Relaxed point defects in CaSc2O4 (Pnma)

Each is one defect in a periodic cell, named by the atoms that it adds and removes. Nearby atoms may have rearranged, and its site needn't be the most stable one. Unless it was free, the lattice is the bulk crystal's, which may come from another functional.

O in place of one Ca atom (Ca15O65Sc32, charge -4), loosely relaxed in r2SCAN:
112
Lattice="-9.4398 -6.2752 0 9.4398 -6.2752 0 0 -6.2752 11.0948" pbc="T T T"
O 1.078 -10.182 0.159
O -8.364 -7.075 0.158
O 1.158 -7.021 0.174
O 1.157 -3.96 0.173
O 4.082 -10.17 0.742
O -5.359 -7.087 0.741
O 4.001 -7.027 0.777
O 4.002 -3.955 0.777
Sc -0.793 -10.211 1.155
Sc -4.087 -8.651 1.188
Sc 5.355 -8.604 1.186
Sc -0.718 -7.071 1.154
Sc 8.645 -7.048 1.154
Sc 5.356 -5.492 1.219
Sc -0.718 -3.908 1.155
Sc -4.145 -5.493 1.285
Ca 2.298 -5.49 1.674
O -2.712 -7.118 1.835
O -2.713 -3.865 1.834
O -2.773 -10.198 1.906
Ca 2.283 -9.582 1.912
Ca -7.158 -7.658 1.914
O 6.667 -7.058 1.906
O -0.295 -11.768 2.428
O -0.16 -8.674 2.36
O -0.188 -5.489 2.382
O -0.158 -2.306 2.361
O 2.645 -11.767 2.85
O 4.474 -8.696 3.113
O -4.966 -8.559 3.115
O 4.439 -5.489 3.111
O -4.413 -5.49 3.297
O 1.921 -7.008 3.733
O 1.921 -3.972 3.735
Ca -2.305 -11.766 3.843
Ca -2.483 -8.615 3.82
Ca 6.957 -8.64 3.819
Ca -2.305 -5.491 3.818
Sc 0.964 -11.766 4.119
O 1.925 -9.917 4.246
O 1.924 -13.614 4.252
Sc 3.962 -10.307 4.292
Sc -5.527 -10.164 4.323
Sc -8.891 -8.712 4.33
Sc 0.55 -8.544 4.329
Sc 3.914 -7.09 4.321
Sc -5.477 -6.947 4.293
Sc 0.683 -5.489 4.332
O -0.84 -13.417 4.693
O -0.839 -10.116 4.691
O -0.822 -7.012 4.734
O -0.824 -3.97 4.734
O -3.578 -10.202 5.23
O 5.863 -7.055 5.229
O 5.893 -10.167 5.316
O -3.547 -7.089 5.315
O -5.894 -11.766 5.801
O 3.591 -11.765 5.813
O -5.84 -8.688 5.856
O 3.602 -8.567 5.855
O 0.747 -11.765 6.329
O 0.705 -14.959 6.434
O 0.706 -8.571 6.432
O 0.743 -5.49 6.411
Sc -0.669 -13.322 6.733
Sc -3.969 -11.766 6.661
Sc 5.492 -11.767 6.72
Sc -0.668 -10.209 6.731
Sc -3.969 -8.628 6.711
Sc 5.471 -8.627 6.712
Sc 8.748 -10.196 6.825
Sc -0.691 -7.063 6.826
Ca 2.383 -13.36 7.087
Ca 2.385 -10.17 7.088
Ca -7.041 -10.204 7.219
Ca 2.4 -7.051 7.218
O -1.965 -11.765 7.397
O -1.971 -14.896 7.469
O 7.454 -11.766 7.494
O -1.972 -8.636 7.469
O -4.47 -13.308 7.927
O 4.929 -13.333 7.928
O -4.47 -10.223 7.926
O 4.93 -10.199 7.927
O 0.178 -16.484 8.696
O 0.17 -13.339 8.656
O 0.172 -10.193 8.654
O 0.18 -7.048 8.695
O 2.76 -14.924 9.118
O -6.672 -11.766 9.131
O 2.756 -11.765 9.101
O 2.761 -8.608 9.116
Ca -2.288 -13.329 9.374
Ca -2.289 -10.203 9.374
Ca 7.115 -10.196 9.383
Ca -2.325 -7.059 9.382
Sc -5.345 -13.324 9.799
Sc 4.019 -13.332 9.807
Sc -5.347 -10.207 9.798
Sc 4.021 -10.198 9.807
Sc 0.775 -14.887 9.901
Sc -8.648 -11.766 9.937
Sc 0.76 -11.765 9.853
Sc 0.776 -8.645 9.899
O -3.951 -14.929 10.188
O -3.935 -11.766 10.209
O 5.478 -11.767 10.202
O -3.951 -8.605 10.187
O -1.183 -14.901 10.806
O -1.158 -11.765 10.798
O 8.231 -11.767 10.826
O -1.182 -8.632 10.803

O in place of one Ca atom (Ca15O65Sc32, charge -3, atomic moments summing to 0.9 μB), loosely relaxed in r2SCAN:
112
Lattice="-9.4398 -6.2752 0 9.4398 -6.2752 0 0 -6.2752 11.0948" pbc="T T T"
O 1.104 -10.131 0.203
O -8.334 -7.119 0.205
O 1.162 -7.065 0.237
O 1.164 -3.919 0.234
O 4.003 -10.068 0.746
O -5.433 -7.189 0.738
O 3.963 -7.052 0.807
O 3.967 -3.93 0.805
Sc -0.752 -10.207 1.184
Sc -4.023 -8.634 1.176
Sc 5.417 -8.625 1.177
Sc -0.781 -7.064 1.158
Sc 8.687 -7.05 1.184
Sc 5.355 -5.493 1.233
Sc -0.777 -3.919 1.158
Sc -4.438 -5.492 1.374
Ca 2.291 -8.866 1.731
Ca -7.145 -8.357 1.745
Ca 2.293 -5.484 1.673
O -2.768 -10.209 1.896
O -2.757 -7.1 1.856
O 6.672 -7.048 1.896
O -2.752 -3.878 1.853
O -0.22 -8.63 2.384
O -0.205 -5.492 2.39
O -0.22 -2.351 2.384
O -0.333 -11.766 2.451
O 3.285 -11.79 2.771
O 4.503 -8.657 3.115
O -4.939 -8.596 3.114
O 4.476 -5.49 3.129
O -4.319 -5.477 3.438
O 1.943 -7.044 3.646
O 1.943 -3.939 3.65
Ca -2.373 -11.766 3.83
Ca -2.472 -8.612 3.827
Ca 6.966 -8.645 3.829
Ca -2.22 -5.491 3.782
O 1.883 -13.501 3.925
O 1.885 -10.034 3.912
Sc 0.777 -11.768 4.185
Sc 3.934 -10.267 4.268
Sc -5.499 -10.171 4.333
Sc -8.858 -8.663 4.326
Sc 0.585 -8.595 4.325
Sc 3.939 -7.084 4.332
Sc -5.499 -6.985 4.272
Sc 0.715 -5.491 4.322
O -0.819 -13.371 4.706
O -0.815 -10.163 4.705
O -0.767 -7.028 4.733
O -0.767 -3.957 4.733
O -3.575 -10.2 5.251
O 5.918 -10.14 5.335
O -3.522 -7.113 5.331
O 5.862 -7.053 5.251
O -5.91 -11.765 5.791
O 3.557 -11.763 5.785
O -5.88 -8.648 5.813
O 3.558 -8.608 5.812
O 0.74 -11.766 6.335
O 0.726 -14.927 6.419
O 0.727 -8.606 6.418
O 0.758 -5.491 6.399
Sc -3.975 -11.763 6.688
Sc 5.489 -11.764 6.674
Sc -3.979 -8.613 6.716
Sc 5.461 -8.641 6.715
Sc -0.68 -13.328 6.762
Sc -0.677 -10.208 6.764
Sc 8.754 -10.199 6.819
Sc -0.683 -7.061 6.821
Ca 2.405 -13.339 7.155
Ca -7.04 -10.198 7.235
Ca 2.405 -10.192 7.159
Ca 2.398 -7.057 7.234
O -1.979 -11.766 7.433
O -1.971 -14.896 7.48
O 7.462 -11.768 7.479
O -1.97 -8.637 7.479
O -4.503 -13.313 7.925
O 4.898 -13.316 7.917
O -4.505 -10.215 7.926
O 4.896 -10.214 7.917
O 0.192 -16.498 8.7
O 0.181 -13.318 8.672
O 0.183 -10.211 8.674
O 0.195 -7.034 8.701
O 2.747 -14.903 9.126
O -6.682 -11.766 9.142
O 2.749 -11.766 9.142
O 2.749 -8.628 9.124
Ca -2.324 -13.323 9.394
Ca -2.323 -10.207 9.396
Ca 7.133 -10.206 9.397
Ca -2.308 -7.051 9.396
Sc -5.372 -13.329 9.815
Sc 4.035 -13.334 9.82
Sc -5.374 -10.202 9.818
Sc 4.035 -10.197 9.819
Sc 0.747 -14.901 9.886
Sc 0.758 -11.766 9.89
Sc 0.752 -8.629 9.892
Sc -8.621 -11.765 9.999
O -3.945 -14.939 10.175
O 5.476 -11.767 10.228
O -3.947 -8.596 10.178
O -4.009 -11.765 10.281
O -1.199 -14.894 10.806
O -1.156 -11.768 10.795
O 8.271 -11.766 10.841
O -1.197 -8.638 10.807

O in place of one Sc atom (Ca16O65Sc31, charge +1), loosely relaxed in r2SCAN:
112
Lattice="-9.4398 -6.2752 0 9.4398 -6.2752 0 0 -6.2752 11.0948" pbc="T T T"
O 1.184 -10.192 0.247
O -8.255 -7.065 0.247
O 1.17 -7.233 0.379
O 1.169 -3.752 0.377
O 3.966 -10.201 0.845
O -5.473 -7.059 0.845
O 3.967 -7.057 0.832
O 3.967 -3.93 0.832
Sc -0.761 -10.201 1.18
Sc -4.048 -8.636 1.232
Sc 5.391 -8.628 1.233
Sc -0.711 -7.078 1.191
Sc 8.679 -7.059 1.179
Sc 5.358 -5.496 1.243
Sc -0.711 -3.905 1.189
Sc -4.045 -5.495 1.259
Ca 2.197 -5.491 1.465
Ca 2.317 -11.768 1.674
Ca -7.087 -8.619 1.759
Ca 2.352 -8.641 1.761
O -2.751 -10.199 1.884
O -2.747 -7.058 1.901
O 6.69 -7.065 1.884
O -2.746 -3.93 1.899
O -0.172 -11.768 2.369
O -0.252 -8.655 2.44
O -0.169 -5.49 2.392
O -0.253 -2.33 2.439
O -4.91 -8.631 3.148
O 4.531 -8.631 3.149
O -4.908 -5.493 3.156
O 4.579 -5.493 3.182
O 1.972 -10.202 3.653
O -7.467 -7.058 3.652
O 1.968 -7.084 3.672
O 1.969 -3.9 3.67
Ca -2.446 -11.769 3.815
Ca -2.406 -8.624 3.821
Ca 7.034 -8.638 3.822
Ca -2.374 -5.493 3.856
Sc 0.684 -11.768 4.26
Sc -8.776 -8.633 4.308
Sc 0.665 -8.624 4.309
Sc 0.708 -5.492 4.299
Sc -5.47 -10.204 4.353
Sc 3.987 -10.201 4.363
Sc -5.452 -7.062 4.363
Sc 3.97 -7.057 4.352
O -0.78 -13.317 4.67
O -0.779 -10.217 4.671
O -0.726 -7.071 4.737
O -0.726 -3.914 4.737
O -3.528 -10.197 5.304
O 5.915 -10.196 5.289
O -3.525 -7.065 5.29
O 5.912 -7.064 5.304
O -5.894 -11.768 5.808
O 3.574 -11.769 5.811
O -5.88 -8.627 5.818
O 3.56 -8.634 5.817
O 0.727 -14.813 6.449
O 0.721 -11.766 6.366
O 0.767 -5.491 6.413
O 0.727 -8.719 6.451
Sc -0.746 -13.309 6.669
Sc -3.994 -11.768 6.738
Sc 5.505 -11.767 6.742
Sc -0.745 -10.224 6.67
Sc -3.956 -8.636 6.732
Sc 5.484 -8.626 6.732
Sc 8.788 -10.19 6.825
Sc -0.652 -7.067 6.825
Ca 2.443 -13.309 7.214
Ca 2.445 -10.225 7.212
Ca -7.024 -10.184 7.254
Ca 2.415 -7.075 7.254
O -1.932 -14.855 7.499
O -1.979 -11.767 7.452
O 7.503 -11.766 7.475
O -1.932 -8.677 7.5
O -4.524 -13.339 7.957
O 4.976 -13.344 7.951
O -4.524 -10.197 7.957
O 4.976 -10.191 7.951
O 0.224 -16.424 8.708
O 0.223 -7.109 8.709
O 0.181 -12.953 8.771
O 0.179 -10.583 8.77
O 2.873 -11.769 9.059
O 2.74 -14.874 9.155
O -6.688 -11.769 9.181
O 2.737 -8.663 9.153
Ca -2.389 -13.341 9.393
Ca -2.389 -10.192 9.394
Ca 7.134 -10.193 9.408
Ca -2.307 -7.064 9.408
O 0.429 -11.768 9.481
Sc 4.055 -13.325 9.835
Sc 4.054 -10.211 9.833
Sc -5.42 -13.349 9.858
Sc -8.696 -11.766 9.871
Sc -5.419 -10.189 9.858
Sc 0.814 -14.885 10.019
Sc 0.813 -8.649 10.021
O -3.977 -14.898 10.248
O -3.978 -8.639 10.248
O -3.978 -11.768 10.253
O 5.488 -11.768 10.251
O -1.159 -14.881 10.8
O 8.284 -11.768 10.819
O -1.16 -8.654 10.797
O -1.312 -11.767 10.851

O in place of one Sc atom (Ca16O65Sc31, charge -1), loosely relaxed in r2SCAN:
112
Lattice="-9.4398 -6.2752 0 9.4398 -6.2752 0 0 -6.2752 11.0948" pbc="T T T"
O 1.146 -10.174 0.23
O -8.282 -7.069 0.247
O 1.15 -7.061 0.244
O 1.168 -3.935 0.251
O 3.974 -10.164 0.825
O -5.478 -7.097 0.84
O 3.972 -7.054 0.824
O 3.966 -3.923 0.833
Sc -0.776 -10.218 1.163
Sc -4.054 -8.629 1.222
Sc 5.406 -8.634 1.233
Sc -0.774 -7.077 1.184
Sc 8.668 -7.063 1.163
Sc -0.759 -3.935 1.183
Sc -4.164 -5.493 1.266
Sc 5.399 -5.489 1.255
Ca 2.347 -8.627 1.583
Ca -7.124 -8.636 1.675
Ca 2.318 -5.495 1.71
O -2.761 -10.197 1.878
O -2.77 -7.05 1.896
O 6.685 -7.062 1.88
O -2.764 -3.952 1.877
Ca 2.02 -11.767 2.06
O -0.304 -11.773 2.313
O -0.204 -5.509 2.378
O -0.223 -2.37 2.371
O -0.297 -8.659 2.453
O 4.492 -5.492 3.122
O -4.81 -8.646 3.176
O 4.638 -8.603 3.171
O -4.948 -5.494 3.173
O 2.136 -9.916 3.419
O -7.352 -7.272 3.535
O 1.97 -7.04 3.631
O 1.989 -3.956 3.622
Ca -2.161 -11.875 3.821
Ca 7 -8.689 3.848
Ca -2.445 -8.601 3.792
Ca -2.408 -5.506 3.837
Sc -5.46 -10.205 4.331
Sc 3.943 -10.174 4.327
Sc 0.78 -8.655 4.26
Sc -8.79 -8.506 4.267
Sc 3.987 -7.05 4.339
Sc 0.668 -5.464 4.28
Sc -5.502 -7.079 4.351
O -0.747 -7.091 4.697
O -0.764 -3.973 4.691
O -0.904 -13.546 4.77
O -0.601 -10.445 4.86
O 0.688 -11.185 5.021
O -3.417 -10.191 5.284
O 5.885 -10.203 5.293
O -3.534 -7.059 5.288
O 5.873 -7.057 5.309
O 3.525 -11.764 5.818
O -5.858 -11.745 5.801
O -5.858 -8.651 5.818
O 3.531 -8.616 5.808
O 0.768 -14.901 6.382
O 0.679 -11.714 6.415
O 0.726 -8.646 6.387
O 0.768 -5.493 6.378
Sc -0.748 -13.405 6.749
Sc -3.941 -11.764 6.715
Sc 5.466 -11.761 6.709
Sc -3.959 -8.627 6.724
Sc 5.461 -8.622 6.727
Sc 8.784 -10.203 6.757
Sc -0.65 -7.035 6.759
Sc -0.747 -10.119 6.962
Ca 2.423 -13.36 7.235
Ca -7.02 -10.199 7.215
Ca 2.431 -10.168 7.227
Ca 2.411 -7.045 7.237
O 7.481 -11.761 7.442
O -1.977 -14.921 7.485
O -1.968 -11.766 7.517
O -1.972 -8.594 7.52
O -4.518 -13.328 7.949
O 4.917 -13.334 7.929
O -4.509 -10.195 7.943
O 4.904 -10.196 7.932
O 0.27 -13.295 8.614
O 0.213 -16.475 8.671
O 0.219 -10.203 8.702
O 0.226 -7.06 8.679
O -6.684 -11.764 9.147
O 2.754 -14.897 9.172
O 2.757 -11.762 9.164
O 2.751 -8.629 9.166
Ca -2.343 -13.326 9.404
Ca 7.13 -10.201 9.375
Ca -2.302 -7.053 9.381
Ca -2.376 -10.212 9.483
Sc 4.066 -13.327 9.837
Sc -5.415 -10.198 9.847
Sc 4.052 -10.2 9.843
Sc 0.737 -14.899 9.864
Sc -5.409 -13.331 9.858
Sc -8.664 -11.759 9.922
Sc 0.767 -11.779 9.921
Sc 0.759 -8.61 9.918
O -3.972 -14.907 10.229
O 5.471 -11.762 10.24
O -3.968 -8.621 10.232
O -3.995 -11.77 10.262
O -1.178 -14.881 10.79
O -1.167 -11.784 10.81
O 8.262 -11.769 10.768
O -1.18 -8.651 10.8

O in place of one Sc atom (Ca16O65Sc31, charge -3), loosely relaxed in r2SCAN:
112
Lattice="-9.4398 -6.2752 0 9.4398 -6.2752 0 0 -6.2752 11.0948" pbc="T T T"
O 1.156 -7.045 0.236
O 1.156 -3.927 0.236
O 1.146 -10.189 0.255
O -8.29 -7.064 0.259
O 3.97 -10.162 0.812
O -5.479 -7.094 0.81
O 3.973 -7.069 0.827
O 3.963 -3.919 0.819
Sc -0.782 -10.196 1.16
Sc -4.057 -8.625 1.212
Sc 5.399 -8.642 1.231
Sc 8.658 -7.051 1.161
Sc -0.769 -7.048 1.159
Sc -0.774 -3.919 1.156
Sc -4.172 -5.493 1.251
Sc 5.401 -5.493 1.292
Ca 2.317 -8.615 1.644
Ca -7.125 -8.633 1.665
Ca 2.299 -5.489 1.69
O -2.77 -10.187 1.87
O 6.677 -7.065 1.883
O -2.78 -7.03 1.861
O -2.773 -3.948 1.884
Ca 2.009 -11.763 2.08
O -0.299 -11.76 2.318
O -0.237 -8.607 2.349
O -0.219 -5.482 2.355
O -0.245 -2.356 2.369
O -4.863 -8.644 3.141
O 4.409 -5.502 3.091
O 4.599 -8.627 3.159
O -4.978 -5.495 3.156
O 2.088 -9.948 3.466
O -7.361 -7.279 3.526
O 1.954 -7.036 3.602
O 1.952 -3.942 3.599
Ca -2.488 -8.566 3.802
Ca 6.992 -8.629 3.85
Ca -2.4 -5.47 3.823
Ca -1.979 -11.731 3.916
Sc -5.492 -10.208 4.322
Sc 3.903 -10.19 4.349
Sc 0.633 -8.741 4.262
Sc -8.787 -8.524 4.271
Sc -5.513 -7.08 4.35
Sc 3.946 -7.066 4.323
Sc 0.665 -5.494 4.278
O -1.004 -9.864 4.747
O -0.772 -6.992 4.67
O -0.767 -3.948 4.691
O -0.866 -13.518 4.793
O -3.614 -10.221 5.269
O 5.888 -10.205 5.282
O -3.537 -7.063 5.279
O 5.852 -7.074 5.282
O 0.979 -11.128 5.624
O -5.902 -11.784 5.793
O 3.603 -11.812 5.831
O -5.866 -8.659 5.81
O 3.554 -8.64 5.815
O 0.787 -14.946 6.396
O 0.775 -8.53 6.386
O 0.766 -5.487 6.378
Sc -3.95 -11.778 6.664
Sc 5.493 -11.782 6.704
Sc -0.581 -10.226 6.694
Sc -3.92 -8.661 6.701
Sc 5.47 -8.636 6.714
Sc -0.67 -7.093 6.736
Sc -0.689 -13.434 6.783
O 0.851 -11.965 6.843
Sc 8.79 -10.234 6.756
Ca -7.03 -10.23 7.222
Ca 2.438 -10.223 7.214
Ca 2.394 -7.069 7.22
Ca 2.525 -13.433 7.252
O -1.946 -11.779 7.372
O -1.974 -14.948 7.477
O 7.485 -11.77 7.457
O -1.951 -8.629 7.465
O 4.944 -13.358 7.938
O -4.496 -13.338 7.939
O -4.484 -10.212 7.938
O 4.924 -10.214 7.937
O 0.223 -16.486 8.686
O 0.134 -13.373 8.737
O 0.183 -10.161 8.693
O 0.209 -7.043 8.689
O -6.673 -11.765 9.149
O 2.764 -14.909 9.184
O 2.777 -11.78 9.204
O 2.758 -8.629 9.171
Ca -2.289 -10.196 9.326
Ca -2.316 -13.335 9.383
Ca 7.134 -10.209 9.366
Ca -2.288 -7.06 9.361
Sc -5.39 -13.333 9.83
Sc -5.367 -10.2 9.834
Sc 4.058 -10.205 9.84
Sc 0.748 -14.918 9.902
Sc 4.086 -13.33 9.858
Sc -8.658 -11.768 9.932
Sc 0.749 -11.764 9.861
Sc 0.749 -8.617 9.89
O -3.961 -14.913 10.221
O -3.976 -11.773 10.247
O -3.947 -8.63 10.229
O 5.481 -11.769 10.258
O -1.195 -14.9 10.798
O -1.172 -11.756 10.779
O 8.262 -11.766 10.77
O -1.187 -8.636 10.793

O in place of one Sc atom (Ca16O65Sc31, charge -5), loosely relaxed in r2SCAN:
112
Lattice="-9.4398 -6.2752 0 9.4398 -6.2752 0 0 -6.2752 11.0948" pbc="T T T"
O 1.155 -0.877 0.147
O 1.156 -10.159 0.162
O 1.201 -7.095 0.212
O 1.201 -3.951 0.197
O 4.039 -10.157 0.769
O -5.393 -7.164 0.767
O 3.987 -7.085 0.793
O 3.992 -3.932 0.796
Sc -0.705 -10.254 1.142
Sc -0.728 -7.08 1.137
Sc 8.747 -7.083 1.15
Sc -0.713 -3.943 1.15
Sc -3.984 -8.655 1.173
Sc 5.433 -8.654 1.202
Sc 5.395 -5.515 1.233
Sc -4.218 -5.518 1.255
Ca -7.1 -8.489 1.634
Ca 2.334 -8.826 1.651
Ca 2.322 -5.519 1.669
O -2.732 -10.238 1.825
O -2.729 -7.061 1.837
O 6.708 -7.084 1.839
O -2.724 -3.958 1.855
O -0.362 -11.811 2.318
O -0.188 -8.653 2.33
O -0.127 -5.506 2.313
O -0.163 -2.385 2.357
O -4.782 -8.668 3.116
O 4.627 -8.636 3.129
O 4.487 -5.533 3.081
O -4.8 -5.495 3.187
O 2.006 -7.054 3.591
O 2.01 -3.976 3.586
O 2.106 -9.938 3.656
O -7.326 -7.381 3.654
Ca -2.23 -11.814 3.815
Ca -2.374 -8.671 3.786
Ca 7.05 -8.66 3.828
Ca -2.378 -5.508 3.787
Ca 0.961 -11.81 4.131
Sc -5.436 -10.214 4.314
Sc 3.998 -10.198 4.321
Sc -8.747 -8.684 4.271
Sc 0.634 -8.656 4.261
Sc -5.412 -7.107 4.311
Sc 3.97 -7.09 4.32
Sc 0.724 -5.518 4.279
O -0.642 -10.291 4.581
O -0.671 -6.943 4.565
O -0.769 -13.489 4.695
O -0.74 -3.965 4.67
O -3.573 -10.384 5.181
O 5.904 -7.102 5.25
O -3.572 -6.939 5.228
O 5.931 -10.19 5.273
O -5.885 -11.809 5.782
O 3.532 -11.77 5.753
O -5.752 -8.678 5.793
O 3.605 -8.63 5.812
O -1.862 -8.641 5.867
O 0.831 -14.952 6.374
O 0.801 -8.635 6.361
O 0.795 -5.493 6.354
O 0.79 -11.83 6.451
Sc -0.588 -13.31 6.731
Sc -3.937 -11.793 6.667
Sc 5.491 -11.785 6.685
Sc -0.736 -10.143 6.693
Sc -3.689 -8.65 6.708
Sc 5.515 -8.65 6.709
Sc -0.756 -7.177 6.737
Sc 8.822 -10.246 6.764
Ca 2.486 -13.379 7.163
Ca -6.955 -10.213 7.19
Ca 2.362 -10.234 7.185
Ca 2.368 -7.076 7.207
O -1.949 -11.79 7.398
O -1.955 -5.511 7.427
O -1.929 -14.943 7.452
O -4.455 -13.359 7.93
O 4.961 -13.352 7.897
O -4.448 -10.226 7.904
O 4.943 -10.221 7.918
O -1.901 -8.641 8.077
O 0.281 -10.253 8.63
O 0.304 -7.036 8.627
O 0.234 -16.516 8.661
O 0.188 -13.37 8.686
O 2.79 -14.927 9.118
O -6.624 -11.78 9.115
O 2.796 -11.803 9.132
O 2.778 -8.653 9.13
Ca -2.271 -13.358 9.333
Ca 7.169 -10.227 9.35
Ca -2.294 -10.258 9.458
Ca -2.289 -7.047 9.471
Sc -5.357 -13.362 9.805
Sc 4.086 -13.364 9.804
Sc -5.337 -10.218 9.803
Sc 4.064 -10.215 9.809
Sc 0.73 -8.646 9.817
Sc 0.776 -14.937 9.86
Sc -8.581 -11.797 9.941
Sc 0.791 -11.79 9.85
O -3.923 -14.952 10.174
O -3.965 -11.805 10.233
O 5.485 -11.775 10.228
O -3.953 -8.629 10.222
O -1.172 -14.914 10.769
O -1.114 -11.807 10.781
O 8.326 -11.777 10.768
O -1.152 -8.676 10.848

O in place of one Sc atom (Ca16O65Sc31, charge -2, atomic moments summing to 0.9 μB), loosely relaxed in r2SCAN:
112
Lattice="-9.4398 -6.2752 0 9.4398 -6.2752 0 0 -6.2752 11.0948" pbc="T T T"
O 1.152 -10.181 0.232
O -8.283 -7.068 0.247
O 1.155 -7.051 0.234
O 1.162 -3.931 0.241
O 3.967 -10.169 0.826
O -5.482 -7.09 0.832
O 3.967 -7.065 0.83
O 3.963 -3.918 0.83
Sc -0.771 -10.204 1.164
Sc -4.051 -8.626 1.237
Sc 5.397 -8.636 1.238
Sc -0.774 -7.066 1.169
Sc 8.668 -7.054 1.166
Sc -0.77 -3.928 1.17
Sc -4.159 -5.494 1.262
Sc 5.4 -5.492 1.285
Ca 2.315 -8.616 1.627
Ca -7.13 -8.639 1.666
Ca 2.312 -5.492 1.707
O -2.762 -10.196 1.878
O 6.682 -7.061 1.885
O -2.772 -7.041 1.881
O -2.769 -3.949 1.88
Ca 2.041 -11.773 2.045
O -0.286 -11.763 2.309
O -0.247 -8.625 2.381
O -0.214 -5.497 2.364
O -0.236 -2.366 2.366
O 4.435 -5.497 3.108
O -4.838 -8.651 3.166
O 4.622 -8.615 3.17
O -4.951 -5.498 3.17
O 2.119 -9.949 3.437
O -7.352 -7.285 3.526
O 1.96 -7.047 3.622
O 1.961 -3.951 3.618
Ca 6.999 -8.65 3.841
Ca -2.436 -8.619 3.83
Ca -2.409 -5.498 3.831
Ca -2.031 -11.781 3.882
Sc -5.482 -10.209 4.334
Sc 3.926 -10.183 4.333
Sc 0.688 -8.759 4.27
Sc -8.783 -8.522 4.264
Sc -5.51 -7.085 4.347
Sc 3.957 -7.061 4.331
Sc 0.662 -5.501 4.274
O -0.76 -7.045 4.69
O -0.767 -3.961 4.691
O -0.872 -13.523 4.78
O -0.88 -10.029 4.8
O 1.13 -11.264 5.29
O -3.568 -10.207 5.292
O 5.885 -10.207 5.289
O -3.542 -7.066 5.292
O 5.867 -7.062 5.295
O -5.893 -11.773 5.803
O 3.555 -11.79 5.835
O -5.882 -8.647 5.826
O 3.543 -8.632 5.815
O 0.773 -14.921 6.388
O 0.759 -8.603 6.409
O 0.765 -5.495 6.379
O 0.775 -11.801 6.547
Sc -3.959 -11.772 6.689
Sc 5.476 -11.773 6.713
Sc -3.968 -8.642 6.72
Sc 5.464 -8.627 6.717
Sc -0.73 -13.425 6.758
Sc 8.786 -10.218 6.752
Sc -0.719 -10.122 6.804
Sc -0.654 -7.048 6.751
Ca -7.031 -10.215 7.227
Ca 2.428 -10.176 7.232
Ca 2.406 -7.057 7.231
Ca 2.445 -13.387 7.263
O -1.951 -11.769 7.425
O 7.478 -11.767 7.448
O -1.976 -14.933 7.474
O -1.971 -8.617 7.481
O -4.508 -13.336 7.948
O 4.925 -13.341 7.943
O -4.503 -10.207 7.95
O 4.915 -10.201 7.938
O 0.233 -13.319 8.645
O 0.216 -16.479 8.674
O 0.195 -10.192 8.69
O 0.208 -7.05 8.685
O 2.757 -14.901 9.178
O -6.683 -11.767 9.151
O 2.763 -11.765 9.176
O 2.752 -8.632 9.172
Ca -2.336 -13.327 9.384
Ca -2.332 -10.205 9.402
Ca 7.13 -10.201 9.371
Ca -2.3 -7.057 9.371
Sc -5.403 -13.333 9.849
Sc -5.4 -10.199 9.847
Sc 4.061 -10.201 9.848
Sc 0.738 -14.903 9.875
Sc 4.071 -13.326 9.853
Sc -8.667 -11.764 9.924
Sc 0.755 -11.765 9.894
Sc 0.743 -8.619 9.893
O -3.967 -14.906 10.236
O -3.963 -8.627 10.236
O -3.986 -11.771 10.256
O 5.476 -11.765 10.255
O -1.185 -14.885 10.781
O -1.174 -11.772 10.79
O 8.26 -11.765 10.77
O -1.188 -8.643 10.797
